Relaxed crystal structures

Mn8InGa (I4/mmm), relaxed in r2SCAN:
{"group": "I4/mmm", "cell": {"a": 4.053, "c": 37.45}, "sites": [["Mn", "2a", 0, 0, 0], ["Mn", "2b", 0, 0, 0.5], ["Mn", "8g", 0, 0.5, 0.0474], ["Mn", "4e", 0, 0, 0.1038], ["In", "4e", 0, 0, 0.3994], ["Mn", "8g", 0, 0.5, 0.1551], ["Ga", "4e", 0, 0, 0.2027], ["Mn", "4e", 0, 0, 0.2978], ["Mn", "4d", 0, 0.5, 0.25]]}
